Relaxed structures from a DFT study of the etch step *WCl5 + *Cl → WCl6(g) (the W is an adatom, and takes Cl from the terrace) on W(110) with 3.5 Cl per nm² on its terrace

They can include metastable forms and reference structures, such as a clean host or a free molecule. Learned potentials proposed many of the starting structures, and made any amorphous part.

A slab (Cl9W65), relaxed in r2SCAN+rVV10 with the first 32 atoms held:
74
Lattice="10.9511 0 0 -3.6504 10.3248 0 0 0 25" pbc="T T F"
W 0.913 1.291 6
W 3.65 1.291 6
W 6.388 1.291 6
W 9.126 1.291 6
W 0 3.872 6
W 2.738 3.872 6
W 5.475 3.872 6
W 8.213 3.872 6
W -0.913 6.453 6
W 1.825 6.453 6
W 4.563 6.453 6
W 7.301 6.453 6
W -1.825 9.034 6
W 0.913 9.034 6
W 3.65 9.034 6
W 6.388 9.034 6
W 0 0 8.235
W 2.738 0 8.235
W 5.476 0 8.235
W 8.213 0 8.235
W -0.913 2.581 8.235
W 1.825 2.581 8.235
W 4.563 2.581 8.235
W 7.301 2.581 8.235
W -1.825 5.162 8.235
W 0.913 5.162 8.235
W 3.65 5.162 8.235
W 6.388 5.162 8.235
W -2.738 7.744 8.235
W 0 7.744 8.235
W 2.738 7.744 8.235
W 5.475 7.744 8.235
W 0.911 1.282 10.442
W 4.583 6.475 10.442
W 3.643 1.299 10.509
W 6.373 1.3 10.503
W 9.115 1.296 10.469
W 0.007 3.861 10.484
W 2.737 3.872 10.483
W 5.47 3.877 10.502
W 8.216 3.877 10.477
W -0.892 6.434 10.461
W 1.83 6.448 10.478
W 7.304 6.456 10.483
W -1.817 9.02 10.473
W 0.904 9.03 10.465
W 3.651 9.044 10.472
W 6.404 9.04 10.463
W 10.038 2.537 12.597
W 6.382 5.155 12.627
W -2.692 7.689 12.605
W 2.723 7.789 12.579
W -0.944 10.322 12.609
W 4.587 10.32 12.597
W 7.273 10.302 12.608
W 1.769 2.531 12.725
W 7.302 2.599 12.725
W -1.813 5.126 12.654
W 0.916 5.151 12.741
W 3.679 5.19 12.705
W 0.032 7.747 12.651
W 5.484 7.741 12.7
W 1.812 10.311 12.715
W 4.464 2.647 12.787
Cl 7.095 0.761 14.599
Cl 7.608 4.417 14.638
Cl 3.913 7.074 14.582
Cl 7.129 8.638 14.589
Cl 0.155 9.413 14.631
W 2.785 4.044 14.874
Cl 1.339 2.176 15.157
Cl 4.597 2.479 15.227
Cl 0.824 5.434 15.19
Cl 3.447 4.842 16.969

A slab (Cl9W65, net moment 0.8 μB), relaxed in r2SCAN+rVV10 with the first 32 atoms held:
74
Lattice="10.9511 0 0 -3.6504 10.3248 0 0 0 25" pbc="T T F"
W 0.913 1.291 6
W 3.65 1.291 6
W 6.388 1.291 6
W 9.126 1.291 6
W 0 3.872 6
W 2.738 3.872 6
W 5.475 3.872 6
W 8.213 3.872 6
W -0.913 6.453 6
W 1.825 6.453 6
W 4.563 6.453 6
W 7.301 6.453 6
W -1.825 9.034 6
W 0.913 9.034 6
W 3.65 9.034 6
W 6.388 9.034 6
W 0 0 8.235
W 2.738 0 8.235
W 5.476 0 8.235
W 8.213 0 8.235
W -0.913 2.581 8.235
W 1.825 2.581 8.235
W 4.563 2.581 8.235
W 7.301 2.581 8.235
W -1.825 5.162 8.235
W 0.913 5.162 8.235
W 3.65 5.162 8.235
W 6.388 5.162 8.235
W -2.738 7.744 8.235
W 0 7.744 8.235
W 2.738 7.744 8.235
W 5.475 7.744 8.235
W 0.912 1.284 10.442
W 4.58 6.472 10.447
W 3.644 1.299 10.508
W 6.374 1.299 10.503
W 9.116 1.296 10.468
W 0.007 3.862 10.484
W 2.739 3.873 10.487
W 5.472 3.876 10.502
W 8.216 3.877 10.477
W -0.893 6.434 10.461
W 1.829 6.447 10.477
W 7.303 6.455 10.482
W -1.818 9.022 10.472
W 0.903 9.03 10.464
W 3.652 9.043 10.472
W 6.404 9.039 10.461
W 2.711 0 12.609
W 10.043 2.541 12.598
W 6.376 5.154 12.629
W -2.693 7.691 12.604
W 2.721 7.785 12.578
W 4.591 10.32 12.595
W 7.273 10.3 12.607
W 1.772 2.527 12.721
W 7.307 2.597 12.724
W -1.814 5.127 12.651
W 0.913 5.16 12.746
W 3.672 5.175 12.711
W 0.029 7.746 12.651
W 5.484 7.74 12.701
W 1.814 10.31 12.712
W 4.471 2.644 12.791
Cl 7.101 0.757 14.597
Cl 7.61 4.408 14.634
Cl 3.916 7.108 14.584
Cl 7.137 8.638 14.593
Cl 0.161 9.415 14.629
W 2.803 4.046 14.919
Cl 1.311 2.213 15.138
Cl 4.605 2.469 15.233
Cl 0.829 5.446 15.197
Cl 3.496 4.878 16.98

A slab (Cl9W65), relaxed in r2SCAN+rVV10 with the first 32 atoms held:
74
Lattice="10.9511 0 0 -3.6504 10.3248 0 0 0 25" pbc="T T F"
W 0.913 1.291 6
W 3.65 1.291 6
W 6.388 1.291 6
W 9.126 1.291 6
W 0 3.872 6
W 2.738 3.872 6
W 5.475 3.872 6
W 8.213 3.872 6
W -0.913 6.453 6
W 1.825 6.453 6
W 4.563 6.453 6
W 7.301 6.453 6
W -1.825 9.034 6
W 0.913 9.034 6
W 3.65 9.034 6
W 6.388 9.034 6
W 0 0 8.235
W 2.738 0 8.235
W 5.476 0 8.235
W 8.213 0 8.235
W -0.913 2.581 8.235
W 1.825 2.581 8.235
W 4.563 2.581 8.235
W 7.301 2.581 8.235
W -1.825 5.162 8.235
W 0.913 5.162 8.235
W 3.65 5.162 8.235
W 6.388 5.162 8.235
W -2.738 7.744 8.235
W 0 7.744 8.235
W 2.738 7.744 8.235
W 5.475 7.744 8.235
W 4.585 6.485 10.449
W 0.904 1.279 10.457
W 3.629 1.311 10.49
W 6.358 1.302 10.5
W 9.098 1.294 10.484
W 0.008 3.856 10.481
W 2.734 3.873 10.469
W 5.465 3.868 10.483
W 8.206 3.872 10.479
W 7.308 6.449 10.461
W -0.907 6.459 10.473
W 1.836 6.458 10.476
W -1.809 9.028 10.469
W 0.905 9.035 10.474
W 3.646 9.041 10.474
W 6.402 9.033 10.479
W 5.459 0.027 12.643
W 10.904 0.023 12.586
W 10.037 2.524 12.629
W 9.134 5.123 12.609
W 6.407 5.18 12.611
W 0.044 7.707 12.634
W 2.694 7.76 12.649
W 5.478 7.811 12.633
W -0.92 10.3 12.633
W 4.61 10.273 12.637
W 7.236 2.642 12.744
W 0.915 5.135 12.706
W 3.674 5.216 12.651
W -2.722 7.709 12.698
W 1.775 2.531 12.756
W 4.471 2.682 12.777
Cl 6.961 0.751 14.554
Cl 8.831 3.494 14.582
Cl 6.712 6.8 14.574
Cl -1.181 8.658 14.591
W 2.673 4.145 14.838
Cl 3.476 6.605 14.805
Cl 0.594 5.354 15.13
Cl 1.495 2.081 15.191
Cl 4.64 2.762 15.22
Cl 2.874 4.46 17.199

A slab (Cl9W65), relaxed in r2SCAN+rVV10 with the first 32 atoms held:
74
Lattice="10.9511 0 0 -3.6504 10.3248 0 0 0 25" pbc="T T F"
W 0.913 1.291 6
W 3.65 1.291 6
W 6.388 1.291 6
W 9.126 1.291 6
W 0 3.872 6
W 2.738 3.872 6
W 5.475 3.872 6
W 8.213 3.872 6
W -0.913 6.453 6
W 1.825 6.453 6
W 4.563 6.453 6
W 7.301 6.453 6
W -1.825 9.034 6
W 0.913 9.034 6
W 3.65 9.034 6
W 6.388 9.034 6
W 0 0 8.235
W 2.738 0 8.235
W 5.476 0 8.235
W 8.213 0 8.235
W -0.913 2.581 8.235
W 1.825 2.581 8.235
W 4.563 2.581 8.235
W 7.301 2.581 8.235
W -1.825 5.162 8.235
W 0.913 5.162 8.235
W 3.65 5.162 8.235
W 6.388 5.162 8.235
W -2.738 7.744 8.235
W 0 7.744 8.235
W 2.738 7.744 8.235
W 5.475 7.744 8.235
W 0.921 1.27 10.427
W 3.628 1.3 10.476
W 6.385 1.287 10.487
W 9.122 1.287 10.462
W 0.015 3.86 10.463
W 2.74 3.874 10.465
W 5.466 3.885 10.481
W 8.213 3.869 10.478
W -0.89 6.447 10.471
W 1.849 6.445 10.484
W 7.309 6.447 10.46
W 4.569 6.472 10.45
W -1.82 9.029 10.482
W 0.915 9.032 10.5
W 3.649 9.041 10.518
W 6.383 9.033 10.484
W 10.908 0.002 12.576
W 5.393 0.056 12.613
W 10.033 2.533 12.579
W 9.141 5.107 12.638
W 6.387 5.234 12.629
W 0.052 7.685 12.627
W 5.583 7.716 12.612
W 1.78 2.518 12.66
W 4.56 2.619 12.716
W 7.344 2.574 12.65
W 0.889 5.093 12.715
W 3.691 5.206 12.681
W -2.677 7.722 12.652
W 2.731 7.733 12.736
W -0.921 10.312 12.731
W 8.18 0.055 12.773
Cl 7.621 4.329 14.563
Cl -1.189 8.439 14.621
Cl 6.018 9.375 14.564
Cl 2.841 9.568 14.613
W 2.716 3.864 14.785
Cl 1.875 1.487 14.944
Cl 3.518 6.249 14.954
Cl 4.787 2.635 15.148
Cl 0.599 5.034 15.148
Cl 2.721 3.877 17.184

A slab (Cl9W65, net moment 0.6 μB), relaxed in r2SCAN+rVV10 with the first 32 atoms held:
74
Lattice="10.9511 0 0 -3.6504 10.3248 0 0 0 25" pbc="T T F"
W 0.913 1.291 6
W 3.65 1.291 6
W 6.388 1.291 6
W 9.126 1.291 6
W 0 3.872 6
W 2.738 3.872 6
W 5.475 3.872 6
W 8.213 3.872 6
W -0.913 6.453 6
W 1.825 6.453 6
W 4.563 6.453 6
W 7.301 6.453 6
W -1.825 9.034 6
W 0.913 9.034 6
W 3.65 9.034 6
W 6.388 9.034 6
W 0 0 8.235
W 2.738 0 8.235
W 5.476 0 8.235
W 8.213 0 8.235
W -0.913 2.581 8.235
W 1.825 2.581 8.235
W 4.563 2.581 8.235
W 7.301 2.581 8.235
W -1.825 5.162 8.235
W 0.913 5.162 8.235
W 3.65 5.162 8.235
W 6.388 5.162 8.235
W -2.738 7.744 8.235
W 0 7.744 8.235
W 2.738 7.744 8.235
W 5.475 7.744 8.235
W 0.905 1.28 10.458
W 3.631 1.311 10.49
W 6.359 1.302 10.499
W 9.1 1.294 10.483
W 0.009 3.857 10.48
W 2.734 3.872 10.471
W 5.465 3.868 10.483
W 8.207 3.872 10.478
W 7.307 6.449 10.461
W -0.907 6.459 10.472
W 1.836 6.459 10.475
W 4.584 6.483 10.451
W -1.809 9.029 10.467
W 0.906 9.035 10.473
W 3.646 9.041 10.475
W 6.402 9.032 10.479
W 5.461 0.026 12.641
W 10.905 0.022 12.586
W 10.039 2.527 12.629
W 9.135 5.123 12.607
W 6.405 5.178 12.609
W 0.044 7.707 12.633
W 2.695 7.761 12.648
W 5.478 7.808 12.637
W -0.917 10.303 12.631
W 4.612 10.273 12.636
W 7.238 2.639 12.743
W 0.911 5.138 12.704
W 3.669 5.213 12.653
W -2.722 7.711 12.695
W 1.778 2.529 12.756
W 4.474 2.681 12.783
Cl 6.963 0.749 14.553
Cl 8.827 3.497 14.58
Cl 6.72 6.798 14.573
Cl -1.179 8.66 14.591
Cl 3.49 6.608 14.804
W 2.687 4.145 14.864
Cl 0.601 5.354 15.129
Cl 1.485 2.094 15.185
Cl 4.651 2.755 15.227
Cl 2.878 4.467 17.218

A slab (Cl3W64), relaxed in r2SCAN+rVV10 with the first 32 atoms held:
67
Lattice="10.9511 0 0 -3.6504 10.3248 0 0 0 25" pbc="T T F"
W 0.913 1.291 6
W 3.65 1.291 6
W 6.388 1.291 6
W 9.126 1.291 6
W 0 3.872 6
W 2.738 3.872 6
W 5.475 3.872 6
W 8.213 3.872 6
W -0.913 6.453 6
W 1.825 6.453 6
W 4.563 6.453 6
W 7.301 6.453 6
W -1.825 9.034 6
W 0.913 9.034 6
W 3.65 9.034 6
W 6.388 9.034 6
W 0 0 8.235
W 2.738 0 8.235
W 5.476 0 8.235
W 8.213 0 8.235
W -0.913 2.581 8.235
W 1.825 2.581 8.235
W 4.563 2.581 8.235
W 7.301 2.581 8.235
W -1.825 5.162 8.235
W 0.913 5.162 8.235
W 3.65 5.162 8.235
W 6.388 5.162 8.235
W -2.738 7.744 8.235
W 0 7.744 8.235
W 2.738 7.744 8.235
W 5.475 7.744 8.235
W 0.916 1.288 10.473
W 3.651 1.299 10.469
W 6.388 1.288 10.491
W 9.117 1.29 10.478
W 0.001 3.874 10.47
W 2.738 3.874 10.476
W 5.48 3.861 10.471
W 8.21 3.883 10.47
W -0.917 6.462 10.492
W 1.823 6.458 10.468
W 4.571 6.453 10.479
W 7.292 6.452 10.484
W -1.818 9.035 10.486
W 0.897 9.034 10.478
W 3.648 9.036 10.475
W 6.39 9.028 10.486
W 5.463 0.017 12.645
W 10.906 0.054 12.627
W -0.901 2.581 12.633
W 1.819 2.562 12.64
W 4.511 2.616 12.627
W -1.786 5.114 12.622
W 0.903 5.164 12.643
W 3.63 5.166 12.62
W 2.74 7.732 12.622
W 2.73 0.027 12.669
W 7.286 2.629 12.675
W 6.404 5.13 12.671
W 0.048 7.697 12.663
W 8.212 7.743 12.701
W 5.422 7.792 12.666
W 4.612 10.293 12.673
Cl 6.95 0.91 14.562
Cl 6.644 6.814 14.579
Cl -1.188 8.667 14.582

A slab (Cl9W65, net moment 0.7 μB), relaxed in r2SCAN+rVV10 with the first 32 atoms held:
74
Lattice="10.9511 0 0 -3.6504 10.3248 0 0 0 25" pbc="T T F"
W 0.913 1.291 6
W 3.65 1.291 6
W 6.388 1.291 6
W 9.126 1.291 6
W 0 3.872 6
W 2.738 3.872 6
W 5.475 3.872 6
W 8.213 3.872 6
W -0.913 6.453 6
W 1.825 6.453 6
W 4.563 6.453 6
W 7.301 6.453 6
W -1.825 9.034 6
W 0.913 9.034 6
W 3.65 9.034 6
W 6.388 9.034 6
W 0 0 8.235
W 2.738 0 8.235
W 5.476 0 8.235
W 8.213 0 8.235
W -0.913 2.581 8.235
W 1.825 2.581 8.235
W 4.563 2.581 8.235
W 7.301 2.581 8.235
W -1.825 5.162 8.235
W 0.913 5.162 8.235
W 3.65 5.162 8.235
W 6.388 5.162 8.235
W -2.738 7.744 8.235
W 0 7.744 8.235
W 2.738 7.744 8.235
W 5.475 7.744 8.235
W 3.627 1.273 10.444
W 0.91 1.288 10.476
W 6.375 1.299 10.476
W 9.108 1.311 10.477
W -0.006 3.878 10.48
W 2.745 3.871 10.477
W 5.471 3.878 10.476
W 8.191 3.885 10.482
W -0.903 6.449 10.477
W 1.843 6.443 10.469
W 4.578 6.445 10.499
W 7.305 6.455 10.452
W -1.846 9.028 10.47
W 0.909 9.029 10.479
W 3.652 9.034 10.476
W 6.379 9.034 10.464
W 8.155 0.011 12.638
W -0.012 0.057 12.634
W 1.759 2.576 12.623
W 9.98 2.589 12.628
W -1.804 5.184 12.644
W 0.089 7.737 12.615
W -2.751 7.811 12.596
W 2.721 7.767 12.642
W 5.545 7.763 12.647
W 1.841 10.306 12.614
W 2.743 0.006 12.693
W 4.503 2.569 12.674
W 7.262 2.587 12.744
W 0.914 5.15 12.669
W 3.656 5.126 12.749
W 6.426 5.213 12.721
Cl -1.299 8.51 14.542
Cl 4.289 0.828 14.576
Cl 0.277 1.716 14.613
Cl 4.26 8.618 14.577
Cl -0.484 5.144 14.775
W 5.31 3.737 14.882
Cl 6.665 5.659 15.146
Cl 7.308 2.392 15.203
Cl 3.416 5.262 15.174
Cl 4.723 3.04 17.038

A slab (Cl9W65, net moment 0.7 μB), relaxed in r2SCAN+rVV10 with the first 32 atoms held:
74
Lattice="10.9511 0 0 -3.6504 10.3248 0 0 0 25" pbc="T T F"
W 0.913 1.291 6
W 3.65 1.291 6
W 6.388 1.291 6
W 9.126 1.291 6
W 0 3.872 6
W 2.738 3.872 6
W 5.475 3.872 6
W 8.213 3.872 6
W -0.913 6.453 6
W 1.825 6.453 6
W 4.563 6.453 6
W 7.301 6.453 6
W -1.825 9.034 6
W 0.913 9.034 6
W 3.65 9.034 6
W 6.388 9.034 6
W 0 0 8.235
W 2.738 0 8.235
W 5.476 0 8.235
W 8.213 0 8.235
W -0.913 2.581 8.235
W 1.825 2.581 8.235
W 4.563 2.581 8.235
W 7.301 2.581 8.235
W -1.825 5.162 8.235
W 0.913 5.162 8.235
W 3.65 5.162 8.235
W 6.388 5.162 8.235
W -2.738 7.744 8.235
W 0 7.744 8.235
W 2.738 7.744 8.235
W 5.475 7.744 8.235
W 3.65 1.278 10.449
W 0.901 1.288 10.472
W 6.372 1.299 10.487
W 9.103 1.311 10.45
W -0.003 3.867 10.468
W 2.754 3.854 10.487
W 5.477 3.871 10.47
W 8.198 3.871 10.46
W 1.836 6.444 10.456
W -0.902 6.458 10.466
W 4.579 6.461 10.5
W 7.313 6.488 10.459
W -1.823 9.032 10.502
W 0.925 9.033 10.464
W 3.663 9.033 10.488
W 6.386 9.036 10.497
W 8.213 0.025 12.633
W 10.879 0.05 12.623
W 1.835 2.539 12.61
W -0.925 2.622 12.647
W 0.945 5.129 12.635
W -1.797 5.195 12.573
W 2.712 7.729 12.64
W -0.913 10.301 12.621
W 1.766 10.309 12.616
W 4.54 2.532 12.744
W 7.292 2.612 12.749
W 3.674 5.114 12.726
W 6.42 5.193 12.654
W 0.087 7.669 12.652
W 5.481 7.727 12.727
W -2.718 7.786 12.708
Cl 0.601 3.403 14.586
Cl -1.321 6.705 14.568
Cl 4.03 8.787 14.565
Cl -2.424 9.709 14.593
W 5.539 4.047 14.869
Cl 6.379 6.464 14.861
Cl 4.346 1.99 15.161
Cl 7.541 2.647 15.174
Cl 3.445 5.249 15.166
Cl 5.75 4.291 17.23

A slab (Cl9W65, net moment 0.5 μB), relaxed in r2SCAN+rVV10 with the first 32 atoms held:
74
Lattice="10.9511 0 0 -3.6504 10.3248 0 0 0 25" pbc="T T F"
W 0.913 1.291 6
W 3.65 1.291 6
W 6.388 1.291 6
W 9.126 1.291 6
W 0 3.872 6
W 2.738 3.872 6
W 5.475 3.872 6
W 8.213 3.872 6
W -0.913 6.453 6
W 1.825 6.453 6
W 4.563 6.453 6
W 7.301 6.453 6
W -1.825 9.034 6
W 0.913 9.034 6
W 3.65 9.034 6
W 6.388 9.034 6
W 0 0 8.235
W 2.738 0 8.235
W 5.476 0 8.235
W 8.213 0 8.235
W -0.913 2.581 8.235
W 1.825 2.581 8.235
W 4.563 2.581 8.235
W 7.301 2.581 8.235
W -1.825 5.162 8.235
W 0.913 5.162 8.235
W 3.65 5.162 8.235
W 6.388 5.162 8.235
W -2.738 7.744 8.235
W 0 7.744 8.235
W 2.738 7.744 8.235
W 5.475 7.744 8.235
W 7.319 6.483 10.45
W 0.892 1.29 10.496
W 3.649 1.28 10.464
W 6.38 1.296 10.506
W 9.115 1.3 10.502
W 0.002 3.872 10.47
W 2.752 3.854 10.477
W 5.472 3.874 10.468
W 8.202 3.875 10.478
W -0.9 6.448 10.467
W 1.835 6.433 10.46
W 4.569 6.459 10.474
W -1.822 9.04 10.473
W 0.937 9.025 10.453
W 3.645 9.027 10.477
W 6.371 9.052 10.473
W 5.44 0.004 12.648
W 1.768 2.56 12.634
W -1.761 5.143 12.631
W 0.953 5.101 12.61
W 0.011 7.715 12.636
W 2.745 7.713 12.63
W -2.744 7.8 12.595
W -0.838 10.262 12.58
W 8.218 0.015 12.69
W 9.96 2.638 12.675
W 3.652 5.133 12.711
W 6.4 5.227 12.652
W 5.478 7.739 12.654
W -3.621 10.286 12.721
W 4.541 2.549 12.756
W 7.208 2.7 12.77
Cl 1.687 0.826 14.54
Cl -1.45 6.848 14.539
Cl 9.628 0.877 14.569
Cl 2.993 9.354 14.577
Cl 6.208 6.636 14.827
W 5.439 4.187 14.868
Cl 3.285 5.314 15.135
Cl 4.388 2.089 15.199
Cl 7.434 2.849 15.218
Cl 5.62 4.519 17.222

A slab (Cl9W65, net moment 0.8 μB), relaxed in r2SCAN+rVV10 with the first 32 atoms held:
74
Lattice="10.9511 0 0 -3.6504 10.3248 0 0 0 25" pbc="T T F"
W 0.913 1.291 6
W 3.65 1.291 6
W 6.388 1.291 6
W 9.126 1.291 6
W 0 3.872 6
W 2.738 3.872 6
W 5.475 3.872 6
W 8.213 3.872 6
W -0.913 6.453 6
W 1.825 6.453 6
W 4.563 6.453 6
W 7.301 6.453 6
W -1.825 9.034 6
W 0.913 9.034 6
W 3.65 9.034 6
W 6.388 9.034 6
W 0 0 8.235
W 2.738 0 8.235
W 5.476 0 8.235
W 8.213 0 8.235
W -0.913 2.581 8.235
W 1.825 2.581 8.235
W 4.563 2.581 8.235
W 7.301 2.581 8.235
W -1.825 5.162 8.235
W 0.913 5.162 8.235
W 3.65 5.162 8.235
W 6.388 5.162 8.235
W -2.738 7.744 8.235
W 0 7.744 8.235
W 2.738 7.744 8.235
W 5.475 7.744 8.235
W 7.299 6.461 10.448
W 0.915 1.285 10.473
W 3.628 1.259 10.466
W 6.373 1.294 10.482
W 9.112 1.292 10.481
W 0.001 3.879 10.473
W 2.752 3.874 10.464
W 5.472 3.872 10.483
W 8.198 3.883 10.486
W 1.85 6.446 10.463
W 4.587 6.434 10.476
W -0.898 6.457 10.472
W -1.84 9.04 10.5
W 0.894 9.04 10.488
W 3.656 9.027 10.466
W 6.38 9.036 10.473
W 8.151 0.046 12.649
W 1.8 2.573 12.583
W 10.007 2.632 12.632
W 9.106 5.206 12.609
W 0.07 7.701 12.625
W 2.729 7.722 12.597
W -2.698 7.754 12.597
W 5.506 7.789 12.625
W 1.889 10.257 12.613
W 10.906 0.081 12.695
W 4.527 2.564 12.689
W 0.918 5.14 12.668
W 3.659 5.125 12.746
W 6.419 5.235 12.716
W 7.26 2.611 12.75
W 2.707 0.005 12.865
Cl 4.423 0.756 14.595
Cl 1.268 1.154 14.638
Cl -0.616 4.337 14.589
Cl -1.244 8.386 14.61
Cl 5.712 9.425 14.597
W 5.31 3.773 14.893
Cl 6.643 5.712 15.146
Cl 7.322 2.451 15.217
Cl 3.401 5.288 15.175
Cl 4.681 3.019 17.014

A slab (Cl9W65, net moment 0.6 μB), relaxed in r2SCAN+rVV10 with the first 32 atoms held:
74
Lattice="10.9511 0 0 -3.6504 10.3248 0 0 0 25" pbc="T T F"
W 0.913 1.291 6
W 3.65 1.291 6
W 6.388 1.291 6
W 9.126 1.291 6
W 0 3.872 6
W 2.738 3.872 6
W 5.475 3.872 6
W 8.213 3.872 6
W -0.913 6.453 6
W 1.825 6.453 6
W 4.563 6.453 6
W 7.301 6.453 6
W -1.825 9.034 6
W 0.913 9.034 6
W 3.65 9.034 6
W 6.388 9.034 6
W 0 0 8.235
W 2.738 0 8.235
W 5.476 0 8.235
W 8.213 0 8.235
W -0.913 2.581 8.235
W 1.825 2.581 8.235
W 4.563 2.581 8.235
W 7.301 2.581 8.235
W -1.825 5.162 8.235
W 0.913 5.162 8.235
W 3.65 5.162 8.235
W 6.388 5.162 8.235
W -2.738 7.744 8.235
W 0 7.744 8.235
W 2.738 7.744 8.235
W 5.475 7.744 8.235
W 7.32 6.48 10.445
W 0.901 1.29 10.487
W 3.647 1.287 10.467
W 6.369 1.31 10.478
W 9.11 1.297 10.49
W 0.002 3.869 10.478
W 2.75 3.865 10.481
W 5.469 3.877 10.479
W 8.19 3.88 10.468
W 1.825 6.447 10.5
W -0.91 6.453 10.479
W 4.569 6.451 10.477
W -1.813 9.038 10.465
W 0.915 9.029 10.469
W 3.633 9.035 10.457
W 6.377 9.042 10.467
W 8.188 0.052 12.624
W 1.758 2.587 12.646
W 9.969 2.596 12.645
W -1.798 5.136 12.61
W 0.959 5.076 12.646
W 2.8 7.72 12.622
W 5.416 7.803 12.607
W 8.187 7.766 12.63
W -0.895 10.277 12.582
W 1.822 10.312 12.636
W 4.529 2.542 12.732
W 6.423 5.224 12.676
W -0.068 7.764 12.735
W -3.631 10.308 12.696
W 7.228 2.673 12.755
W 3.662 5.144 12.758
Cl 9.567 0.654 14.604
Cl 1.674 0.87 14.551
Cl -0.359 5.943 14.567
Cl 6.704 7.036 14.568
Cl 1.584 8.645 14.581
W 5.558 4.119 14.879
Cl 4.441 2.07 15.182
Cl 7.51 2.75 15.203
Cl 3.515 5.38 15.206
Cl 6.059 4.869 17.048

A slab (Cl9W65, net moment 0.7 μB), relaxed in r2SCAN+rVV10 with the first 32 atoms held:
74
Lattice="10.9511 0 0 -3.6504 10.3248 0 0 0 25" pbc="T T F"
W 0.913 1.291 6
W 3.65 1.291 6
W 6.388 1.291 6
W 9.126 1.291 6
W 0 3.872 6
W 2.738 3.872 6
W 5.475 3.872 6
W 8.213 3.872 6
W -0.913 6.453 6
W 1.825 6.453 6
W 4.563 6.453 6
W 7.301 6.453 6
W -1.825 9.034 6
W 0.913 9.034 6
W 3.65 9.034 6
W 6.388 9.034 6
W 0 0 8.235
W 2.738 0 8.235
W 5.476 0 8.235
W 8.213 0 8.235
W -0.913 2.581 8.235
W 1.825 2.581 8.235
W 4.563 2.581 8.235
W 7.301 2.581 8.235
W -1.825 5.162 8.235
W 0.913 5.162 8.235
W 3.65 5.162 8.235
W 6.388 5.162 8.235
W -2.738 7.744 8.235
W 0 7.744 8.235
W 2.738 7.744 8.235
W 5.475 7.744 8.235
W 3.643 1.279 10.442
W 3.658 9.049 10.442
W 0.899 1.292 10.473
W 6.367 1.294 10.476
W 9.106 1.3 10.453
W -0.004 3.867 10.482
W 2.748 3.864 10.498
W 5.483 3.867 10.48
W 8.205 3.87 10.465
W 1.847 6.443 10.484
W 4.575 6.447 10.487
W -0.911 6.459 10.496
W 7.323 6.478 10.474
W -1.823 9.037 10.494
W 0.918 9.025 10.476
W 6.41 9.027 10.492
W 8.212 0.022 12.594
W 10.884 0.038 12.614
W 1.858 2.542 12.601
W -1.791 5.171 12.635
W 2.791 7.712 12.646
W -0.004 7.755 12.621
W 5.379 7.802 12.612
W -0.918 10.284 12.609
W 1.833 10.29 12.606
W 4.537 2.505 12.703
W -0.91 2.611 12.656
W 7.308 2.61 12.728
W 0.977 5.157 12.707
W 6.428 5.161 12.701
W 3.747 5.062 12.763
W -2.693 7.708 12.895
Cl 1.342 7.021 14.55
Cl 0.605 3.352 14.579
Cl 6.432 7.01 14.587
Cl -2.428 9.655 14.607
Cl -1.672 6.245 14.832
W 5.734 3.852 14.888
Cl 4.511 1.809 15.095
Cl 7.687 2.393 15.139
Cl 3.702 5.106 15.245
Cl 6.41 4.679 16.958
